Relaxed structures: Pmmn CrSBr(001) on Fm-3m LiF(100)

5 cells of CrSBr(001) on 11 of LiF(100), with [2-10] along [01-2]; the film is strained by +4.5% and −1.0% in the plane and −1.9% along its normal. The learned potential PET-MAD placed the film on the substrate, for up to three pairs of terminations. DFT then relaxed up to 6 Å on each side of the interface, with the rest of the substrate held and the rest of the film rigid, and the same atoms of each slab alone.

The interface (30 Br, 30 Cr, 99 F, 99 Li and 30 S atoms), relaxed in r2SCAN+rVV10:
288
Lattice="2.8046 8.4139 0 -8.4139 5.6093 0 0 0 53.76" pbc="T T F"
F -1.398 1.402 6.828
F -4.202 4.207 6.828
F -1.398 4.207 6.828
F -7.007 7.011 6.828
F -4.202 7.011 6.828
F -1.398 7.011 6.828
F 1.407 7.011 6.828
F -7.007 9.816 6.828
F -4.202 9.816 6.828
F -1.398 9.816 6.828
F -4.202 12.62 6.828
Li -2.803 2.803 6.91
Li 0.002 2.803 6.91
Li -8.412 5.607 6.91
Li -5.608 5.607 6.91
Li -2.803 5.607 6.91
Li 0.002 5.607 6.91
Li -5.608 8.412 6.91
Li -2.803 8.412 6.91
Li 0.002 8.412 6.91
Li -5.608 11.217 6.91
Li -2.803 11.217 6.91
Li -1.398 1.404 8.843
Li -4.203 4.209 8.843
Li -1.398 4.209 8.843
Li -7.007 7.013 8.843
Li -4.203 7.013 8.843
Li -1.398 7.013 8.843
Li 1.407 7.013 8.843
Li -7.007 9.818 8.843
Li -4.203 9.818 8.843
Li -1.398 9.818 8.843
Li -4.203 12.623 8.843
F -2.802 2.804 8.854
F 0.003 2.804 8.854
F -8.411 5.609 8.854
F -5.607 5.609 8.854
F -2.802 5.609 8.854
F 0.003 5.609 8.854
F -5.607 8.413 8.854
F -2.802 8.413 8.854
F 0.003 8.413 8.854
F -5.607 11.218 8.854
F -2.802 11.218 8.854
Li 0 0 10.843
F -1.402 1.402 10.843
Li -2.805 2.805 10.843
Li 0 2.805 10.843
F -4.207 4.207 10.843
F -1.402 4.207 10.843
F 1.402 4.207 10.843
Li -5.609 5.609 10.843
Li -2.805 5.609 10.843
Li 0 5.609 10.843
F -7.012 7.012 10.843
F -4.207 7.012 10.843
F -1.402 7.012 10.843
F 1.402 7.012 10.843
Li -5.609 8.414 10.843
Li -2.805 8.414 10.843
Li 0 8.414 10.843
F -4.207 9.816 10.843
F -1.402 9.816 10.843
Li -5.609 11.219 10.843
Li -2.805 11.219 10.843
F -4.207 12.621 10.843
F 0 0 12.826
Li -1.402 1.402 12.826
F -2.805 2.805 12.826
F 0 2.805 12.826
Li -4.207 4.207 12.826
Li -1.402 4.207 12.826
Li 1.402 4.207 12.826
F -5.609 5.609 12.826
F -2.805 5.609 12.826
F 0 5.609 12.826
Li -7.012 7.012 12.826
Li -4.207 7.012 12.826
Li -1.402 7.012 12.826
Li 1.402 7.012 12.826
F -5.609 8.414 12.826
F -2.805 8.414 12.826
F 0 8.414 12.826
Li -4.207 9.816 12.826
Li -1.402 9.816 12.826
F -5.609 11.219 12.826
F -2.805 11.219 12.826
Li -4.207 12.621 12.826
Li 0 0 14.809
F -1.402 1.402 14.809
Li -2.805 2.805 14.809
Li 0 2.805 14.809
F -4.207 4.207 14.809
F -1.402 4.207 14.809
F 1.402 4.207 14.809
Li -5.609 5.609 14.809
Li -2.805 5.609 14.809
Li 0 5.609 14.809
F -7.012 7.012 14.809
F -4.207 7.012 14.809
F -1.402 7.012 14.809
F 1.402 7.012 14.809
Li -5.609 8.414 14.809
Li -2.805 8.414 14.809
Li 0 8.414 14.809
F -4.207 9.816 14.809
F -1.402 9.816 14.809
Li -5.609 11.219 14.809
Li -2.805 11.219 14.809
F -4.207 12.621 14.809
F 0 0 16.793
Li -1.402 1.402 16.793
F -2.805 2.805 16.793
F 0 2.805 16.793
Li -4.207 4.207 16.793
Li -1.402 4.207 16.793
Li 1.402 4.207 16.793
F -5.609 5.609 16.793
F -2.805 5.609 16.793
F 0 5.609 16.793
Li -7.012 7.012 16.793
Li -4.207 7.012 16.793
Li -1.402 7.012 16.793
Li 1.402 7.012 16.793
F -5.609 8.414 16.793
F -2.805 8.414 16.793
F 0 8.414 16.793
Li -4.207 9.816 16.793
Li -1.402 9.816 16.793
F -5.609 11.219 16.793
F -2.805 11.219 16.793
Li -4.207 12.621 16.793
Li -0.001 0.001 18.785
F -1.402 1.404 18.784
Li -2.806 2.807 18.784
Li -0.002 2.805 18.782
F -4.207 4.208 18.784
F -1.403 4.208 18.783
F 1.402 4.208 18.784
Li -5.61 5.609 18.784
Li -2.806 5.61 18.783
Li -0.002 5.61 18.784
F -7.012 7.012 18.784
F -4.207 7.012 18.783
F -1.401 7.013 18.782
F 1.403 7.013 18.783
Li -5.611 8.415 18.784
Li -2.804 8.414 18.783
Li 0.001 8.416 18.783
F -4.208 9.817 18.783
F -1.402 9.818 18.783
Li -5.611 11.219 18.782
Li -2.806 11.22 18.783
F -4.207 12.622 18.783
F -0.001 0.002 20.773
Li -1.404 1.407 20.784
F -2.804 2.808 20.771
F 0 2.808 20.771
Li -4.207 4.209 20.783
Li -1.403 4.21 20.784
Li 1.4 4.208 20.783
F -5.611 5.61 20.77
F -2.803 5.613 20.768
F 0.001 5.612 20.771
Li -7.014 7.014 20.785
Li -4.208 7.012 20.782
Li -1.402 7.016 20.781
Li 1.402 7.013 20.784
F -5.611 8.415 20.771
F -2.805 8.415 20.768
F 0.001 8.418 20.769
Li -4.21 9.816 20.781
Li -1.403 9.819 20.782
F -5.61 11.22 20.77
F -2.806 11.22 20.768
Li -4.209 12.621 20.782
Li 0 0.001 22.731
Li -2.809 2.813 22.73
Li 0 2.807 22.725
Li -5.614 5.613 22.723
Li -2.801 5.611 22.719
Li -0.001 5.616 22.731
Li -5.607 8.412 22.729
Li -2.807 8.42 22.723
Li 0.003 8.416 22.721
Li -5.612 11.22 22.723
Li -2.804 11.217 22.721
F -1.4 1.411 22.783
F -4.204 4.21 22.774
F -1.405 4.216 22.781
F 1.403 4.21 22.785
F -7.01 7.012 22.783
F -4.21 7.01 22.779
F -1.397 7.021 22.776
F 1.401 7.017 22.783
F -4.205 9.814 22.777
F -1.407 9.821 22.778
F -4.21 12.618 22.782
Br 0.04 3.057 25.803
Br -5.572 4.748 25.805
Br -2.765 6.984 25.806
Br 0.043 9.221 25.805
Br -5.568 10.912 25.803
Cr -1.361 1.935 27.566
Cr -4.167 5.865 27.567
Cr -1.361 8.105 27.567
Cr -6.971 9.79 27.565
Cr -4.167 12.036 27.566
S -2.764 3.9 27.958
S -8.373 5.583 27.96
S 0.041 6.143 27.959
S -5.569 7.827 27.959
S -2.764 10.07 27.958
S 0.04 3.059 29.155
S -5.569 4.742 29.156
S -2.764 6.985 29.157
S 0.04 9.229 29.156
S -5.569 10.912 29.154
Cr -4.167 2.778 29.549
Cr -1.363 5.022 29.549
Cr -6.971 6.705 29.55
Cr 1.442 7.266 29.55
Cr -4.166 8.949 29.549
Br -2.764 3.9 31.308
Br -8.373 5.583 31.308
Br 0.04 6.144 31.308
Br -5.569 7.827 31.308
Br -2.764 10.07 31.308
Br 0.04 3.059 33.664
Br -5.569 4.742 33.664
Br -2.764 6.985 33.664
Br 0.04 9.229 33.664
Br -5.569 10.912 33.664
Cr -1.362 1.937 35.407
Cr -4.167 5.863 35.407
Cr -1.362 8.107 35.407
Cr -6.971 9.79 35.407
Cr -4.167 12.034 35.407
S -2.764 3.9 35.804
S -8.373 5.583 35.804
S 0.04 6.144 35.804
S -5.569 7.827 35.804
S -2.764 10.07 35.804
S 0.04 3.059 36.989
S -5.569 4.742 36.989
S -2.764 6.985 36.989
S 0.04 9.229 36.989
S -5.569 10.912 36.989
Cr -4.167 2.778 37.385
Cr -1.362 5.022 37.385
Cr -6.971 6.705 37.385
Cr 1.443 7.266 37.385
Cr -4.167 8.948 37.385
Br -2.764 3.9 39.129
Br -8.373 5.583 39.129
Br 0.04 6.144 39.129
Br -5.569 7.827 39.129
Br -2.764 10.07 39.129
Br 0.04 3.059 41.485
Br -5.569 4.742 41.485
Br -2.764 6.985 41.485
Br 0.04 9.229 41.485
Br -5.569 10.912 41.485
Cr -1.362 1.937 43.228
Cr -4.167 5.863 43.228
Cr -1.362 8.107 43.228
Cr -6.971 9.79 43.228
Cr -4.167 12.034 43.228
S -2.764 3.9 43.625
S -8.373 5.583 43.625
S 0.04 6.144 43.625
S -5.569 7.827 43.625
S -2.764 10.07 43.625
S 0.04 3.059 44.81
S -5.569 4.742 44.81
S -2.764 6.985 44.81
S 0.04 9.229 44.81
S -5.569 10.912 44.81
Cr -4.167 2.778 45.206
Cr -1.362 5.022 45.206
Cr -6.971 6.705 45.206
Cr 1.443 7.266 45.206
Cr -4.167 8.948 45.206
Br -2.764 3.9 46.95
Br -8.373 5.583 46.95
Br 0.04 6.144 46.95
Br -5.569 7.827 46.95
Br -2.764 10.07 46.95

The strained slab of Pmmn CrSBr(001) alone (30 Br, 30 Cr and 30 S atoms), relaxed in r2SCAN+rVV10:
90
Lattice="2.8046 8.4139 0 -8.4139 5.6093 0 0 0 34.56" pbc="T T F"
Br 0.04 3.058 6.702
Br -5.57 4.741 6.702
Br -2.765 6.985 6.702
Br 0.04 9.228 6.702
Br -5.57 10.911 6.702
Cr -1.363 1.936 8.462
Cr -4.167 5.863 8.462
Cr -1.363 8.107 8.462
Cr -6.972 9.789 8.462
Cr -4.167 12.033 8.462
S -2.764 3.9 8.853
S -8.374 5.583 8.853
S 0.04 6.144 8.853
S -5.569 7.826 8.853
S -2.765 10.07 8.853
S 0.039 3.058 10.052
S -5.57 4.741 10.052
S -2.765 6.985 10.052
S 0.039 9.229 10.052
S -5.57 10.912 10.052
Cr -4.167 2.778 10.44
Cr -1.362 5.022 10.44
Cr -6.972 6.705 10.44
Cr 1.442 7.266 10.44
Cr -4.167 8.949 10.44
Br -2.764 3.9 12.191
Br -8.373 5.583 12.191
Br 0.04 6.144 12.191
Br -5.569 7.827 12.191
Br -2.764 10.07 12.191
Br 0.04 3.059 14.548
Br -5.569 4.742 14.548
Br -2.764 6.985 14.548
Br 0.04 9.229 14.548
Br -5.569 10.912 14.548
Cr -1.362 1.937 16.291
Cr -4.167 5.863 16.291
Cr -1.362 8.107 16.291
Cr -6.971 9.79 16.291
Cr -4.167 12.034 16.291
S -2.764 3.9 16.688
S -8.373 5.583 16.688
S 0.04 6.144 16.688
S -5.569 7.827 16.688
S -2.764 10.07 16.688
S 0.04 3.059 17.872
S -5.569 4.742 17.872
S -2.764 6.985 17.872
S 0.04 9.229 17.872
S -5.569 10.912 17.872
Cr -4.167 2.778 18.269
Cr -1.362 5.022 18.269
Cr -6.971 6.705 18.269
Cr 1.443 7.266 18.269
Cr -4.167 8.948 18.269
Br -2.764 3.9 20.012
Br -8.373 5.583 20.012
Br 0.04 6.144 20.012
Br -5.569 7.827 20.012
Br -2.764 10.07 20.012
Br 0.04 3.059 22.369
Br -5.569 4.742 22.369
Br -2.764 6.985 22.369
Br 0.04 9.229 22.369
Br -5.569 10.912 22.369
Cr -1.362 1.937 24.112
Cr -4.167 5.863 24.112
Cr -1.362 8.107 24.112
Cr -6.971 9.79 24.112
Cr -4.167 12.034 24.112
S -2.764 3.9 24.509
S -8.373 5.583 24.509
S 0.04 6.144 24.509
S -5.569 7.827 24.509
S -2.764 10.07 24.509
S 0.04 3.059 25.694
S -5.569 4.742 25.694
S -2.764 6.985 25.694
S 0.04 9.229 25.694
S -5.569 10.912 25.694
Cr -4.167 2.778 26.09
Cr -1.362 5.022 26.09
Cr -6.971 6.705 26.09
Cr 1.443 7.266 26.09
Cr -4.167 8.948 26.09
Br -2.764 3.9 27.833
Br -8.373 5.583 27.833
Br 0.04 6.144 27.833
Br -5.569 7.827 27.833
Br -2.764 10.07 27.833
